Relaxed point defects in Ag2PO3F (C2/c)

Each is one defect in a periodic cell, named by the atoms that it adds and removes. Nearby atoms may have rearranged, and its site needn't be the most stable one. Unless it was free, the lattice is the bulk crystal's, which may come from another functional.

F in place of one P atom (Ag32F17O48P15, charge -1, atomic moments summing to 2.9 μB), loosely relaxed in r2SCAN:
112
Lattice="-9.3412 -5.4466 -0.4338 -9.3412 5.4466 -0.4338 -0.6446 0 -14.8084" pbc="T T T"
F -16.3 -0.323 -15.272
F -11.512 -3.233 -14.956
F -8.154 -2.015 -14.958
Ag -10.236 5.139 -15.01
F -11.365 2.148 -14.838
F -6.582 -0.016 -14.725
O -13.162 -1.758 -13.861
P -16.507 0.351 -13.846
O -15.483 1.474 -13.841
P -11.788 -2.359 -13.662
O -13.067 3.516 -13.678
O -10.65 -1.351 -13.645
P -11.725 2.852 -13.481
O -8.616 -4.666 -13.4
P -6.926 0.434 -13.258
O -8.37 0.873 -13.288
O -10.588 3.845 -13.237
O -5.912 1.562 -13.043
Ag -13.537 0.324 -12.891
O -16.187 -0.754 -12.848
Ag -8.635 -2.278 -12.661
O -11.739 -3.386 -12.538
O -6.669 -0.775 -12.374
Ag -3.864 0.24 -12.4
O -11.735 1.737 -12.446
Ag -8.539 3.054 -12.435
Ag -14.415 -2.496 -11.694
Ag -9.88 0.229 -11.649
Ag -9.801 -5.213 -11.483
Ag -5.177 -2.564 -11.434
O -12.74 -0.906 -10.687
Ag -15.564 0.297 -10.737
O -7.986 -3.581 -10.595
Ag -10.841 -2.343 -10.592
Ag -10.903 3.002 -10.447
Ag -6.18 0.342 -10.272
O -8.02 1.83 -10.321
O -3.351 -0.881 -10.128
O -13.643 1.306 -9.826
O -15.808 -1.873 -9.725
O -8.913 -1.378 -9.748
P -12.575 0.233 -9.697
O -11.102 -4.559 -9.649
P -7.85 -2.455 -9.585
O -11.158 0.762 -9.597
O -8.949 4.078 -9.602
O -6.438 -1.924 -9.459
O -4.255 1.376 -9.374
P -7.876 3.019 -9.393
P -3.173 0.325 -9.23
F -12.848 -0.424 -8.271
F -8.17 -3.112 -8.181
Ag -9.477 -0.022 -7.953
F -8.175 2.422 -7.951
Ag -9.669 -5.344 -7.851
F -15.82 0.412 -7.875
Ag -4.897 -2.638 -7.715
F -3.364 -0.237 -7.749
F -11.011 3.096 -7.673
F -6.472 0.354 -7.572
F -10.96 -2.339 -7.504
Ag -4.983 2.701 -7.527
P -16.153 -0.235 -6.471
O -12.674 1.857 -6.377
P -11.273 2.431 -6.263
O -12.768 -3.397 -6.224
O -15.039 -1.235 -6.233
O -10.189 1.374 -6.157
O -8.18 4.589 -6.194
P -11.304 -2.986 -6.091
O -8.022 -0.913 -6.144
P -6.66 -0.261 -6.102
O -5.495 -1.231 -5.968
O -10.339 -4.136 -5.945
O -16.121 0.927 -5.498
Ag -13.054 -0.436 -5.407
O -11.154 3.556 -5.258
O -6.54 0.931 -5.18
O -11.109 -1.856 -5.089
Ag -8.2 2.528 -5.064
Ag -3.676 -0.26 -4.921
Ag -13.895 2.385 -4.605
Ag -9.553 0.063 -4.441
Ag -7.909 -2.82 -4.271
Ag -9.554 5.167 -4.203
Ag -4.829 2.425 -3.899
O -12.17 0.684 -3.448
Ag -15.409 0.141 -3.302
O -8.474 -1.146 -3.065
Ag -10.585 2.452 -3.083
Ag -10.535 -3.031 -3.031
O -6.163 -2.804 -2.853
O -2.997 0.796 -2.889
O -7.528 3.608 -2.941
Ag -6.387 -0.664 -2.599
O -13.655 -1.154 -2.505
P -12.419 -0.284 -2.302
O -8.756 1.502 -2.156
O -6.221 1.564 -2.193
O -9.327 -4.771 -2.143
P -7.523 2.36 -2.077
O -4.328 -1.155 -1.98
O -11.195 4.374 -2.014
F -7.986 -4.158 -1.85
O -11.218 -1.065 -1.869
P -3.108 -0.282 -1.822
F -12.789 0.654 -1.075
Ag -9.162 -1.027 -1.018
Ag -5.426 -2.92 -0.697
Ag -14.08 -2.657 -0.69
F -7.501 2.894 -0.576
F -3.344 0.53 -0.473

F in place of one P atom (Ag32F17O48P15, charge -3, atomic moments summing to 0.9 μB), loosely relaxed in r2SCAN:
112
Lattice="-9.3412 -5.4466 -0.4338 -9.3412 5.4466 -0.4338 -0.6446 0 -14.8084" pbc="T T T"
Ag -14.69 -2.675 -15.455
F -16.156 -0.161 -15.295
Ag -10.336 5.133 -14.985
F -11.399 2.086 -14.862
F -11.205 -3.123 -14.838
F -8.115 -2.045 -14.73
F -6.439 -0.116 -14.656
O -13.109 -1.937 -13.8
P -16.464 0.279 -13.809
O -17.914 0.692 -13.807
O -13.181 3.449 -13.816
P -11.695 -2.422 -13.522
O -15.451 1.383 -13.549
P -11.838 2.816 -13.541
O -8.34 0.833 -13.398
O -10.724 3.825 -13.266
O -10.714 -1.319 -13.234
P -6.908 0.38 -13.242
O -16.197 -0.961 -12.964
O -5.916 1.512 -12.991
Ag -13.467 0.146 -12.893
Ag -8.647 2.991 -12.563
O -11.683 -3.556 -12.494
Ag -8.61 -2.38 -12.541
Ag -3.875 0.195 -12.516
O -11.857 1.738 -12.471
O -6.718 -0.788 -12.289
Ag -14.385 -2.557 -11.735
Ag -9.871 0.229 -11.617
Ag -9.788 -5.177 -11.495
Ag -5.166 -2.589 -11.309
Ag -15.55 0.191 -10.854
O -7.971 -3.655 -10.459
Ag -10.931 -2.407 -10.487
O -12.789 -0.923 -10.539
Ag -10.9 2.982 -10.507
O -3.364 -0.933 -10.289
O -8.187 1.699 -10.306
Ag -6.242 0.295 -10.209
O -13.681 1.343 -9.819
O -8.959 -1.44 -9.731
O -8.929 4.049 -9.697
P -12.615 0.281 -9.633
O -11.19 0.799 -9.575
P -7.89 -2.49 -9.488
O -4.244 1.31 -9.465
P -7.92 2.936 -9.476
O -6.474 3.384 -9.488
O -6.492 -1.934 -9.329
P -3.21 0.218 -9.313
O -1.787 0.74 -9.211
F -16.034 0.04 -8.309
F -12.878 -0.271 -8.164
F -8.251 -3.106 -8.076
Ag -14.291 -2.669 -8.076
F -8.164 2.487 -7.97
Ag -9.697 -5.415 -7.856
F -3.487 -0.415 -7.887
Ag -9.585 0.023 -7.929
F -11.148 -2.349 -7.696
F -10.979 3.122 -7.715
F -6.262 0.535 -7.573
Ag -5.166 -2.815 -7.49
P -16.134 -0.132 -6.723
O -17.534 -0.663 -6.507
O -15.042 -1.121 -6.389
O -8.018 -0.657 -6.352
O -12.874 -3.457 -6.347
O -12.699 2.088 -6.339
P -11.433 -2.969 -6.239
O -15.887 1.276 -6.246
P -11.266 2.567 -6.248
O -10.414 -4.068 -6.101
P -6.652 -0.073 -6.127
O -10.247 1.459 -6.09
O -5.566 -1.105 -5.884
O -11.279 -1.799 -5.296
O -11.055 3.743 -5.323
Ag -13.264 -0.438 -5.169
O -6.564 1.114 -5.199
Ag -8.328 2.606 -5.033
Ag -3.673 -0.293 -4.905
Ag -7.763 -2.928 -4.544
Ag -13.87 2.322 -4.525
Ag -9.579 -0.013 -4.414
Ag -9.504 -5.349 -4.225
Ag -4.773 2.31 -3.838
O -12.007 0.553 -3.41
Ag -15.612 0.089 -3.306
O -8.511 -1.475 -3.209
Ag -10.414 -2.815 -3.069
Ag -10.593 2.406 -3.054
O -7.469 3.647 -3.028
O -2.84 0.925 -2.942
O -15.061 2.12 -2.865
Ag -6.53 -1.195 -2.569
O -13.493 -1.267 -2.481
P -12.304 -0.357 -2.218
O -8.627 1.56 -2.171
O -9.376 -4.792 -2.059
O -4.424 -0.856 -2.074
O -11.283 4.334 -2.131
P -7.442 2.486 -2.039
P -3.097 -0.177 -1.915
O -6.101 1.805 -1.935
F -8.12 -4.041 -1.739
O -11.096 -1.02 -1.635
F -12.812 0.636 -1.075
Ag -8.842 -0.545 -0.93
F -7.654 3.179 -0.609
F -3.186 0.628 -0.526
Ag -5.164 -2.701 -0.321

O in place of one F atom (Ag32F15O49P16, charge -1), loosely relaxed in r2SCAN:
112
Lattice="-9.3412 -5.4466 -0.4338 -9.3412 5.4466 -0.4338 -0.6446 0 -14.8084" pbc="T T T"
Ag -14.636 -2.721 -15.448
F -16.097 -0.376 -15.272
Ag -10.011 0.005 -15.2
F -11.436 -3.095 -15.021
Ag -5.333 -2.711 -15.018
F -11.478 2.38 -15.029
F -6.797 -0.324 -14.857
O -17.805 0.787 -13.947
P -16.393 0.247 -13.834
O -13.117 -1.902 -13.689
O -15.321 1.31 -13.667
O -13.173 3.506 -13.657
P -11.713 -2.467 -13.583
P -11.749 2.987 -13.58
O -8.472 0.826 -13.473
O -10.622 -1.421 -13.421
P -7.059 0.277 -13.405
O -10.693 4.069 -13.428
O -5.981 1.336 -13.24
O -16.248 -0.918 -12.872
Ag -13.388 0.294 -12.744
O -11.59 -3.632 -12.619
O -11.567 1.817 -12.632
Ag -8.734 3.034 -12.585
Ag -8.7 -2.449 -12.475
O -6.899 -0.904 -12.473
Ag -4.055 0.282 -12.324
Ag -14.477 -2.551 -11.751
Ag -9.803 -5.215 -11.532
Ag -9.74 0.141 -11.461
Ag -5.205 -2.545 -11.297
O -12.721 -0.904 -10.678
Ag -15.713 0.334 -10.687
O -8.065 -3.549 -10.475
Ag -10.898 -2.411 -10.455
O -8.036 1.829 -10.498
Ag -10.98 3.014 -10.501
Ag -6.325 0.247 -10.273
O -3.403 -0.886 -10.244
O -13.691 1.301 -9.856
P -12.599 0.26 -9.705
O -9.001 4.032 -9.697
O -8.961 -1.372 -9.615
O -11.195 0.823 -9.601
P -7.917 2.983 -9.519
O -6.492 -1.883 -9.42
O -4.345 1.338 -9.447
O -6.512 3.542 -9.401
P -7.921 -2.496 -9.328
P -3.267 0.278 -9.276
O -1.859 0.827 -9.185
F -12.86 -0.396 -8.276
Ag -9.337 -5.161 -8.055
F -8.212 2.345 -8.095
O -8.136 -3.129 -7.962
F -3.56 -0.347 -7.849
Ag -9.657 -0.07 -7.832
F -15.634 0.231 -7.821
Ag -5.199 -2.737 -7.585
F -11.152 -2.422 -7.599
Ag -4.998 2.72 -7.624
F -11.129 3.137 -7.624
F -6.433 0.405 -7.342
O -17.439 -0.848 -6.549
P -16.023 -0.337 -6.392
O -12.859 1.923 -6.357
P -11.445 -3.046 -6.169
O -14.979 -1.415 -6.152
P -11.441 2.454 -6.234
O -10.375 1.379 -6.082
O -10.409 -4.134 -5.985
O -8.167 -0.679 -5.986
P -6.738 -0.185 -5.898
O -3.53 1.894 -5.841
O -5.695 -1.275 -5.718
Ag -8.283 -3.026 -5.514
Ag -13.006 -0.272 -5.399
O -15.899 0.848 -5.45
O -11.288 -1.874 -5.209
Ag -8.449 2.439 -5.182
O -11.304 3.571 -5.208
Ag -3.686 -0.294 -4.929
O -6.573 0.987 -4.949
Ag -14.182 2.54 -4.378
Ag -9.533 5.284 -4.225
Ag -9.492 -0.186 -4.095
Ag -4.827 2.553 -3.869
Ag -15.32 -0.307 -3.312
O -12.424 0.89 -3.262
Ag -10.559 -3.005 -3.165
O -7.707 -1.845 -3.124
Ag -10.638 2.439 -3.123
O -7.775 3.604 -3.047
Ag -5.956 -0.278 -2.855
O -3.081 0.925 -2.787
O -13.34 -1.336 -2.445
O -8.646 -4.064 -2.305
P -12.271 -0.268 -2.292
O -10.854 -0.803 -2.195
O -8.701 1.39 -2.212
P -7.581 -2.992 -2.142
P -7.628 2.458 -2.064
O -6.168 -3.536 -2.006
O -3.988 -1.322 -2.011
O -6.217 1.921 -1.941
O -1.499 -0.795 -1.783
P -2.916 -0.255 -1.849
F -12.552 0.363 -0.86
F -7.885 -2.355 -0.715
F -7.926 3.106 -0.64
Ag -9.339 -5.431 -0.453
F -3.18 0.34 -0.396

O in place of one Ag atom (Ag31F16O49P16, charge +1), loosely relaxed in r2SCAN:
112
Lattice="-9.3412 -5.4466 -0.4338 -9.3412 5.4466 -0.4338 -0.6446 0 -14.8084" pbc="T T T"
F -16.473 0.011 -15.415
Ag -14.683 -2.685 -15.332
Ag -14.773 2.634 -15.282
Ag -10.024 -0.024 -15.185
F -11.43 2.582 -15.015
F -11.428 -3.439 -14.915
F -6.781 -0.639 -14.697
O -13.077 -1.869 -14.007
P -16.53 0.187 -13.841
P -11.751 -2.531 -13.672
O -10.59 -1.553 -13.57
O -17.925 0.683 -13.562
O -15.428 1.213 -13.574
O -8.343 0.81 -13.516
P -11.806 2.727 -13.486
O -13.24 3.255 -13.496
O -16.195 -1.187 -13.283
P -6.991 0.153 -13.327
O -5.803 1.1 -13.228
O -11.652 1.328 -12.923
O -10.838 3.748 -12.914
Ag -13.607 0.088 -12.689
Ag -8.727 2.945 -12.579
O -11.847 -3.471 -12.481
Ag -8.758 -2.479 -12.516
O -6.967 -0.929 -12.261
Ag -3.835 0.053 -12.276
Ag -14.511 -2.646 -11.883
Ag -9.844 0.253 -11.609
Ag -9.792 -5.2 -11.31
Ag -5.206 -2.569 -11.144
Ag -15.759 0.26 -10.763
O -12.815 -0.858 -10.62
O -7.837 -3.423 -10.503
Ag -10.964 -2.392 -10.526
Ag -10.933 3.007 -10.538
O -8.093 1.769 -10.343
Ag -6.192 0.323 -10.244
O -15.789 -1.901 -10.021
O -3.396 -0.898 -10.049
O -13.675 1.406 -9.821
O -9.059 -1.37 -9.658
P -12.612 0.33 -9.695
O -11.182 0.841 -9.659
O -8.949 4.058 -9.581
O -11.125 -4.632 -9.486
P -7.867 3 -9.483
P -7.921 -2.349 -9.43
O -4.254 1.383 -9.354
O -6.588 -1.723 -9.091
P -3.214 0.298 -9.136
F -12.835 -0.256 -8.228
F -8.339 -3.151 -8.118
Ag -14.185 -2.555 -8.137
F -15.845 0.265 -8.025
F -7.975 2.475 -7.985
Ag -9.606 0.189 -7.93
F -11.129 2.986 -7.839
F -3.497 -0.256 -7.672
Ag -5.014 -2.733 -7.557
F -11.093 -2.294 -7.506
Ag -0.361 -0.003 -7.271
F -6.23 0.603 -7.263
O -17.437 -0.755 -6.467
P -16.02 -0.208 -6.515
O -14.948 -1.272 -6.326
O -8.08 -0.664 -6.254
O -12.74 2.014 -6.267
P -11.344 2.595 -6.32
O -12.768 -3.364 -6.073
P -11.339 -2.843 -6.037
P -6.674 -0.172 -5.964
O -10.23 1.61 -6.014
O -10.281 -3.91 -5.837
O -5.648 -1.283 -5.798
O -15.768 1.037 -5.693
O -11.226 3.923 -5.589
Ag -8.154 -2.877 -5.504
Ag -13.081 -0.192 -5.406
O -11.188 -1.623 -5.14
Ag -8.372 2.434 -5.012
Ag -3.757 -0.138 -4.941
O -6.612 0.857 -4.842
Ag -14.084 2.686 -4.39
Ag -9.739 4.963 -4.334
Ag -9.43 -0.464 -4.123
Ag -4.941 2.666 -3.942
O -17.703 0.43 -3.46
O -12.438 0.874 -3.313
Ag -15.591 -0.145 -3.196
O -8.652 -3.567 -3.084
Ag -10.494 2.016 -3.111
O -7.314 3.273 -3.113
Ag -11.446 -2.992 -2.767
Ag -5.768 -0.16 -2.803
O -3.115 0.598 -2.689
O -7.868 -1.312 -2.521
O -10.86 4.182 -2.529
O -13.68 -1.135 -2.417
P -12.468 -0.213 -2.257
O -6.271 -3.314 -2.181
P -7.651 -2.738 -2.143
O -11.146 -0.932 -2.054
O -8.595 1.36 -2.054
O -4.045 -1.59 -1.888
P -7.48 2.371 -1.883
P -2.862 -0.643 -1.83
O -6.155 1.771 -1.461
F -12.699 0.535 -0.886
F -8.197 -2.982 -0.708
F -7.926 3.307 -0.713
F -2.828 -0.121 -0.351

O in place of one Ag atom (Ag31F16O49P16, charge -1, atomic moments summing to 1.9 μB), loosely relaxed in r2SCAN:
112
Lattice="-9.3412 -5.4466 -0.4338 -9.3412 5.4466 -0.4338 -0.6446 0 -14.8084" pbc="T T T"
F -16.155 -0.32 -15.156
F -11.841 -3.144 -15.051
F -7.829 -2.223 -14.896
F -6.773 -0.013 -14.884
F -11.435 2.186 -14.925
P -11.853 -2.406 -13.658
O -10.671 -1.455 -13.663
P -16.398 0.337 -13.735
O -13.094 3.543 -13.733
O -13.216 -1.745 -13.641
O -15.337 1.417 -13.624
P -11.699 2.969 -13.572
O -10.604 4.014 -13.49
O -8.482 -4.603 -13.373
P -7.054 0.409 -13.391
O -8.495 0.888 -13.389
O -6.012 1.502 -13.164
Ag -13.363 0.395 -12.791
O -16.212 -0.804 -12.745
O -11.702 -3.524 -12.638
Ag -8.628 3.103 -12.563
Ag -8.79 -2.327 -12.531
O -6.834 -0.825 -12.531
O -11.596 1.904 -12.495
Ag -4.023 0.28 -12.435
Ag -14.456 -2.516 -11.725
Ag -9.865 -5.177 -11.622
Ag -9.755 0.239 -11.514
Ag -5.172 -2.489 -11.339
O -12.658 -0.85 -10.68
Ag -15.552 0.337 -10.701
Ag -10.922 -2.408 -10.557
O -7.99 -3.525 -10.528
Ag -10.878 3.083 -10.485
Ag -6.212 0.264 -10.365
O -7.961 1.822 -10.429
O -3.418 -0.929 -10.238
O -13.581 1.368 -9.876
O -15.787 -1.901 -9.754
P -12.51 0.305 -9.71
O -8.909 4.051 -9.699
O -8.991 -1.381 -9.61
O -11.097 0.844 -9.596
P -7.892 -2.422 -9.487
O -4.269 1.367 -9.526
P -7.848 2.986 -9.47
O -6.493 -1.862 -9.333
P -3.224 0.284 -9.342
O -1.792 0.792 -9.324
Ag -18.855 -0.018 -8.397
F -12.794 -0.336 -8.282
F -8.187 -3.156 -8.106
Ag -14.207 2.745 -8.077
Ag -14.339 -2.593 -8.049
F -8.195 2.388 -8.042
F -3.463 -0.254 -7.871
F -15.599 0.401 -7.936
F -11.135 -2.475 -7.705
Ag -9.704 -0.046 -7.749
F -6.312 0.476 -7.541
F -11.094 3.179 -7.545
O -17.312 -0.653 -6.545
O -7.935 -0.922 -6.369
P -15.918 -0.069 -6.441
O -10.706 -4.456 -6.309
O -12.98 -3.355 -6.33
P -11.47 -3.159 -6.3
O -12.74 1.815 -6.324
P -6.608 -0.232 -6.15
P -11.365 2.416 -6.173
O -14.845 -1.091 -6.132
O -10.226 1.437 -6.032
O -5.46 -1.211 -5.949
O -15.801 1.213 -5.634
Ag -12.64 -0.433 -5.431
O -11.017 -2.131 -5.277
Ag -8.275 2.524 -5.292
Ag -8.247 -2.692 -5.174
O -6.613 0.894 -5.141
O -11.338 3.517 -5.118
Ag -3.738 -0.182 -4.864
Ag -9.878 5.024 -4.477
Ag -14.186 2.525 -4.341
O -8.989 -4.119 -3.905
Ag -4.875 2.657 -3.92
Ag -16.287 0.033 -3.297
O -12.604 0.81 -3.325
O -7.97 3.57 -3.137
Ag -10.34 -2.817 -3.018
Ag -5.985 -0.236 -3.04
Ag -10.818 2.245 -2.95
O -2.955 0.845 -2.86
O -13.73 -1.317 -2.516
O -7.799 -1.462 -2.379
P -12.572 -0.36 -2.349
O -11.215 -1 -2.191
O -8.807 1.392 -2.216
O -4.059 -1.335 -2.114
O -6.308 1.935 -2.125
P -7.73 2.44 -2.14
O -10.927 4.516 -2.093
O -6.32 -3.49 -1.951
P -2.95 -0.31 -1.875
P -7.567 -2.706 -1.564
O -8.836 -3.481 -1.33
F -12.813 0.34 -0.932
Ag -9.372 -0.195 -0.669
Ag -13.896 2.732 -0.699
F -7.909 3.134 -0.714
F -3.35 0.335 -0.478
Ag -9.368 5.428 -0.449
Ag -4.811 2.772 -0.252

O in place of one Ag atom (Ag31F16O49P16, charge -3), loosely relaxed in r2SCAN:
112
Lattice="-9.3412 -5.4466 -0.4338 -9.3412 5.4466 -0.4338 -0.6446 0 -14.8084" pbc="T T T"
F -16.156 -0.319 -15.216
F -11.586 2.365 -15.06
F -11.62 -2.962 -14.905
F -6.473 -0.093 -14.769
F -8.147 -1.99 -14.496
P -16.439 0.244 -13.759
O -17.887 0.674 -13.788
O -13.244 -1.72 -13.597
O -15.428 1.365 -13.598
P -11.757 3.032 -13.644
O -10.633 4.054 -13.554
P -11.827 -2.26 -13.51
O -8.327 0.873 -13.45
O -10.763 -1.204 -13.387
P -6.889 0.425 -13.336
O -3.808 -1.827 -13.204
O -5.888 1.567 -13.151
O -16.206 -0.933 -12.827
Ag -13.366 0.439 -12.829
O -11.581 1.883 -12.655
Ag -8.697 3.023 -12.625
O -11.689 -3.411 -12.514
Ag -8.594 -2.445 -12.419
O -6.663 -0.705 -12.352
Ag -3.855 0.327 -12.394
Ag -14.498 -2.562 -11.725
Ag -9.785 0.115 -11.675
Ag -9.801 -5.284 -11.53
Ag -5.187 -2.529 -11.339
Ag -15.501 0.214 -10.767
Ag -10.866 2.901 -10.591
Ag -10.818 -2.495 -10.514
O -7.921 -3.655 -10.417
O -12.776 -1.106 -10.402
O -8.146 1.732 -10.39
Ag -6.275 0.286 -10.214
O -3.387 -1.117 -10.146
O -13.565 1.268 -9.914
P -12.538 0.183 -9.652
O -11.098 0.67 -9.692
O -8.938 -1.487 -9.612
O -9.02 4 -9.643
O -4.213 1.196 -9.547
P -7.955 2.93 -9.479
O -6.543 3.464 -9.454
P -7.843 -2.516 -9.406
O -6.448 -1.935 -9.272
P -3.184 0.11 -9.289
O -1.759 0.626 -9.249
Ag -14.08 -2.727 -8.327
F -12.752 -0.188 -8.116
F -15.643 0.175 -8.051
F -8.139 -3.188 -8.013
F -8.197 2.367 -8.013
Ag -14.337 2.632 -7.989
F -11.243 -2.477 -7.789
F -3.466 -0.361 -7.802
Ag -9.74 0.065 -7.841
Ag -9.623 5.401 -7.756
F -11.07 3.01 -7.716
F -6.228 0.536 -7.423
O -15.104 -1.75 -6.574
P -15.883 -0.451 -6.588
O -17.376 -0.665 -6.524
O -8.109 -0.679 -6.434
P -11.468 -3.024 -6.289
O -12.81 2.083 -6.261
P -11.38 2.576 -6.201
O -10.438 -4.088 -6.115
P -6.736 -0.184 -6.082
O -5.688 -1.265 -5.864
O -10.357 1.492 -5.924
O -3.561 1.925 -5.867
O -15.265 0.584 -5.684
O -11.304 -1.77 -5.442
Ag -13.011 -0.231 -5.373
O -11.193 3.834 -5.385
Ag -8.396 2.551 -5.14
O -6.698 0.887 -5.011
Ag -3.791 -0.244 -4.895
Ag -9.36 -0.979 -4.401
O -8.26 -3.539 -4.132
Ag -5.01 2.648 -4.075
Ag -5.018 -2.781 -4.026
Ag -0.219 0.03 -3.751
Ag -15.416 -0.273 -3.401
O -12.492 0.906 -3.265
Ag -10.674 2.35 -3.144
Ag -10.842 -3.058 -2.984
O -7.848 3.676 -3.028
Ag -6.016 -0.285 -2.815
O -3.211 0.835 -2.79
P -7.876 -3.075 -2.731
O -7.899 -1.514 -2.709
O -13.472 -1.288 -2.459
O -6.433 -3.536 -2.348
P -12.37 -0.244 -2.283
O -8.716 1.425 -2.25
O -10.9 4.563 -2.31
O -10.994 -0.835 -2.151
O -6.225 1.984 -2.063
P -7.66 2.487 -2.099
O -4.056 -1.406 -1.958
P -2.975 -0.353 -1.863
O -8.901 -3.599 -1.71
F -12.692 0.415 -0.87
Ag -14.023 -2.686 -0.7
Ag -8.962 -0.499 -0.731
F -7.886 3.098 -0.641
Ag -9.358 -5.365 -0.486
Ag -5.385 -2.692 -0.377
F -3.135 0.292 -0.411

O in place of one Ag atom (Ag31F16O49P16, charge -2, atomic moments summing to 1 μB), loosely relaxed in r2SCAN:
112
Lattice="-9.3412 -5.4466 -0.4338 -9.3412 5.4466 -0.4338 -0.6446 0 -14.8084" pbc="T T T"
F -16.183 -0.286 -15.241
F -11.553 2.395 -15.053
F -11.679 -3.009 -14.943
F -6.479 -0.09 -14.784
F -8.108 -2.022 -14.657
P -16.442 0.273 -13.776
O -17.884 0.724 -13.789
P -11.815 -2.257 -13.559
O -13.221 -1.693 -13.607
O -15.417 1.386 -13.63
P -11.745 3.034 -13.626
O -10.715 -1.222 -13.529
O -8.339 0.851 -13.463
O -10.619 4.052 -13.506
P -6.898 0.41 -13.343
O -3.794 -1.817 -13.2
O -5.897 1.547 -13.136
O -16.202 -0.906 -12.851
Ag -13.39 0.448 -12.796
O -11.585 1.874 -12.65
Ag -8.676 3.012 -12.594
O -11.649 -3.38 -12.54
Ag -8.6 -2.396 -12.495
O -6.686 -0.743 -12.382
Ag -3.846 0.347 -12.379
Ag -14.488 -2.533 -11.734
Ag -9.824 0.135 -11.709
Ag -9.764 -5.271 -11.505
Ag -5.164 -2.504 -11.321
Ag -15.523 0.253 -10.751
Ag -10.872 2.919 -10.564
O -7.903 -3.61 -10.459
Ag -10.798 -2.472 -10.548
O -12.774 -1.087 -10.432
O -8.125 1.77 -10.391
O -3.379 -1.091 -10.15
Ag -6.283 0.302 -10.231
O -13.564 1.279 -9.906
P -12.535 0.19 -9.662
O -11.094 0.679 -9.706
O -8.942 -1.458 -9.637
O -4.22 1.22 -9.558
O -9.01 4.031 -9.639
P -7.939 2.966 -9.477
O -6.529 3.511 -9.452
P -7.843 -2.484 -9.433
O -6.453 -1.897 -9.274
P -3.185 0.141 -9.295
O -1.761 0.66 -9.25
Ag -14.114 -2.705 -8.324
Ag -18.948 -0.017 -8.209
F -8.152 -3.175 -8.05
F -12.745 -0.203 -8.132
F -15.641 0.208 -7.971
F -8.175 2.403 -8.011
Ag -14.3 2.655 -8.016
Ag -9.719 0.109 -7.867
F -11.278 -2.519 -7.815
F -3.473 -0.33 -7.808
F -11.06 3.057 -7.697
F -6.235 0.539 -7.376
O -15.181 -1.773 -6.548
O -17.405 -0.6 -6.462
P -15.904 -0.442 -6.529
O -8.121 -0.698 -6.438
P -11.498 -3.032 -6.312
O -12.784 2.079 -6.257
P -11.358 2.588 -6.192
O -10.455 -4.082 -6.103
P -6.746 -0.216 -6.066
O -5.709 -1.309 -5.857
O -10.318 1.52 -5.93
O -3.589 1.924 -5.862
O -15.256 0.548 -5.589
O -11.32 -1.757 -5.488
Ag -13 -0.22 -5.369
O -11.193 3.837 -5.351
Ag -8.366 2.545 -5.118
O -6.719 0.821 -4.959
Ag -3.797 -0.269 -4.945
Ag -9.32 -1.352 -4.536
Ag -14.303 2.638 -4.429
O -8.273 -3.532 -4.108
Ag -5.045 2.638 -4.079
Ag -0.241 0.026 -3.79
Ag -15.397 -0.321 -3.336
O -12.466 0.922 -3.246
Ag -10.627 2.355 -3.132
O -7.881 3.66 -2.976
Ag -10.979 -3.048 -2.894
Ag -6.03 -0.289 -2.85
O -3.249 0.819 -2.815
P -7.9 -3.129 -2.674
O -8.003 -1.548 -2.699
O -13.432 -1.273 -2.418
O -6.462 -3.535 -2.299
P -12.334 -0.224 -2.262
O -10.951 -0.822 -2.155
O -8.703 1.391 -2.174
O -6.216 1.983 -2.054
P -7.659 2.47 -2.052
O -4.072 -1.427 -1.982
O -1.57 -0.864 -1.9
P -2.997 -0.363 -1.882
O -8.949 -3.675 -1.709
Ag -8.922 -0.678 -0.799
F -12.624 0.436 -0.847
Ag -14.049 -2.667 -0.668
F -7.854 3.083 -0.591
F -3.175 0.271 -0.433
Ag -5.275 -2.694 -0.344
Ag -0.05 0.025 -0.006
